Relaxed crystal structures

Ag6ZnSi (P-6m2), relaxed in r2SCAN:
{"group": "P-6m2", "cell": {"a": 5.736, "c": 4.642}, "sites": [["Si", "1c", "1/3", "2/3", 0], ["Zn", "1f", "2/3", "1/3", 0.5], ["Ag", "3j", 0.8312, 0.1688, 0], ["Ag", "3k", 0.1688, 0.8312, 0.5]]}

Ag6Zn2Si (P-62m), relaxed in r2SCAN:
{"group": "P-62m", "cell": {"a": 7.623, "c": 2.888}, "sites": [["Si", "1b", 0, 0, 0.5], ["Zn", "2c", "1/3", "2/3", 0], ["Ag", "3f", 0.2974, 0, 0], ["Ag", "3g", 0.6308, 0, 0.5]]}

Ag6Zn2Si (Imm2), relaxed in r2SCAN:
{"group": "Imm2", "cell": {"a": 5.797, "b": 13.207, "c": 7.616}, "sites": [["Si", "4c", 0.2192, 0, 0], ["Ag", "2a", 0, 0, 0.3086], ["Ag", "2b", 0, 0.5, 0.7862], ["Ag", "4d", 0, 0.1539, 0.8465], ["Ag", "4d", 0, 0.6437, 0.3564], ["Ag", "4c", 0.2507, 0, 0.6315], ["Ag", "8e", 0.252, 0.3156, 0.6845], ["Zn", "4d", 0, 0.336, 0.0022], ["Zn", "4d", 0, 0.8306, 0.4979]]}

Ag9Zn2Si2 (I-43m), relaxed in r2SCAN:
{"group": "I-43m", "cell": {"a": 9.493}, "sites": [["Si", "8c", 0.097, 0.097, 0.097], ["Zn", "8c", 0.8313, 0.8313, 0.8313], ["Ag", "12e", 0.3557, 0, 0], ["Ag", "24g", 0.3009, 0.3009, 0.0469]]}

Cu3Ag6Zn2Si2 (I-43m), relaxed in r2SCAN:
{"group": "I-43m", "cell": {"a": 9.203}, "sites": [["Si", "8c", 0.1045, 0.1045, 0.1045], ["Zn", "8c", 0.8346, 0.8346, 0.8346], ["Cu", "12e", 0.341, 0, 0], ["Ag", "24g", 0.3081, 0.3081, 0.046]]}

Cu2Ag6Zn3Si2 (I-43m), relaxed in r2SCAN:
{"group": "I-43m", "cell": {"a": 9.224}, "sites": [["Si", "8c", 0.1011, 0.1011, 0.1011], ["Cu", "8c", 0.8489, 0.8489, 0.8489], ["Zn", "12e", 0.3613, 0, 0], ["Ag", "24g", 0.302, 0.302, 0.061]]}

Ag8Zn3Si2 (I-43m), relaxed in r2SCAN:
{"group": "I-43m", "cell": {"a": 9.476}, "sites": [["Si", "8c", 0.1244, 0.1244, 0.1244], ["Ag", "8c", 0.8476, 0.8476, 0.8476], ["Zn", "12e", 0.3603, 0, 0], ["Ag", "24g", 0.3129, 0.3129, 0.0481]]}

Cu2Ag6Zn3Si2 (P-43m), relaxed in r2SCAN:
{"group": "P-43m", "cell": {"a": 9.239}, "sites": [["Si", "4e", 0.1001, 0.1001, 0.1001], ["Cu", "4e", 0.8435, 0.8435, 0.8435], ["Ag", "6f", 0.3538, 0, 0], ["Zn", "12i", 0.3022, 0.3022, 0.0524], ["Si", "4e", 0.5994, 0.5994, 0.5994], ["Cu", "4e", 0.3384, 0.3384, 0.3384], ["Ag", "6g", 0.8565, 0.5, 0.5], ["Ag", "12i", 0.803, 0.803, 0.5501]]}

Cu2Ag6Zn3Si2 (Cmmm), relaxed in r2SCAN:
{"group": "Cmmm", "cell": {"a": 2.846, "b": 49.654, "c": 2.791}, "sites": [["Zn", "2a", 0, 0, 0], ["Ag", "4j", 0, 0.4613, 0.5], ["Ag", "4i", 0, 0.0821, 0], ["Ag", "4j", 0, 0.3746, 0.5], ["Zn", "4i", 0, 0.1643, 0], ["Cu", "4j", 0, 0.3017, 0.5], ["Si", "4i", 0, 0.2282, 0]]}

Cu2Ag6Zn3Si2 (P4/mmm), relaxed in r2SCAN:
{"group": "P4/mmm", "cell": {"a": 2.857, "c": 24.37}, "sites": [["Zn", "1a", 0, 0, 0], ["Ag", "2h", 0.5, 0.5, 0.077], ["Ag", "2g", 0, 0, 0.1637], ["Ag", "2h", 0.5, 0.5, 0.2503], ["Zn", "2g", 0, 0, 0.3272], ["Cu", "2h", 0.5, 0.5, 0.3968], ["Si", "2g", 0, 0, 0.4517]]}

Cu2Ag6Zn3Si2 (Pmma), relaxed in r2SCAN:
{"group": "Pmma", "cell": {"a": 4.064, "b": 22.998, "c": 4.305}, "sites": [["Zn", "2e", 0.25, 0, 0.2476], ["Ag", "4k", 0.25, 0.0767, 0.7487], ["Ag", "4k", 0.25, 0.1644, 0.2496], ["Ag", "4k", 0.25, 0.2521, 0.7557], ["Zn", "4k", 0.25, 0.3276, 0.2764], ["Cu", "4k", 0.25, 0.3998, 0.8303], ["Si", "4k", 0.25, 0.448, 0.3279]]}
